Relaxed crystal structures

TbAuIn (P-62m), relaxed in r2SCAN:
{"group": "P-62m", "cell": {"a": 7.667, "c": 4.043}, "sites": [["Tb", "3f", 0.4067, 0, 0], ["Au", "1a", 0, 0, 0], ["Au", "2d", "1/3", "2/3", 0.5], ["In", "3g", 0.7421, 0, 0.5]]}

LiPtIn (Fdd2), relaxed in r2SCAN:
{"group": "Fdd2", "cell": {"a": 9.404, "b": 4.894, "c": 8.401}, "sites": [["Pt", "8a", 0, 0, 0], ["Li", "8a", 0, 0, 0.3197], ["In", "8a", 0, 0, 0.6632]]}

RuInGa (Fdd2), relaxed in r2SCAN:
{"group": "Fdd2", "cell": {"a": 9.06, "b": 5.047, "c": 8.546}, "sites": [["Ru", "8a", 0, 0, 0], ["Ga", "8a", 0, 0, 0.3089], ["In", "8a", 0, 0, 0.6599]]}

TaPdIn (F-43m), relaxed in r2SCAN:
{"group": "F-43m", "cell": {"a": 6.196}, "sites": [["Ta", "4b", 0.5, 0.5, 0.5], ["In", "4a", 0, 0, 0], ["Pd", "4c", 0.25, 0.25, 0.25]]}

NbPtIn (P-62m), relaxed in r2SCAN:
{"group": "P-62m", "cell": {"a": 7.776, "c": 3.065}, "sites": [["Nb", "3f", 0.3736, 0, 0], ["Pt", "1a", 0, 0, 0], ["Pt", "2d", "1/3", "2/3", 0.5], ["In", "3g", 0.7103, 0, 0.5]]}

NbPtIn (P4/nmm), relaxed in r2SCAN:
{"group": "P4/nmm", "origin": 2, "cell": {"a": 3.306, "c": 10.632}, "sites": [["Nb", "2c", 0.25, 0.25, 0.0829], ["Pt", "2c", 0.25, 0.25, 0.7892], ["In", "2c", 0.25, 0.25, 0.3887]]}

NbPtIn (Pnma), relaxed in r2SCAN:
{"group": "Pnma", "cell": {"a": 6.333, "b": 4.294, "c": 8.253}, "sites": [["Nb", "4c", 0.0298, 0.25, 0.6768], ["In", "4c", 0.1474, 0.25, 0.0609], ["Pt", "4c", 0.6998, 0.25, 0.116]]}
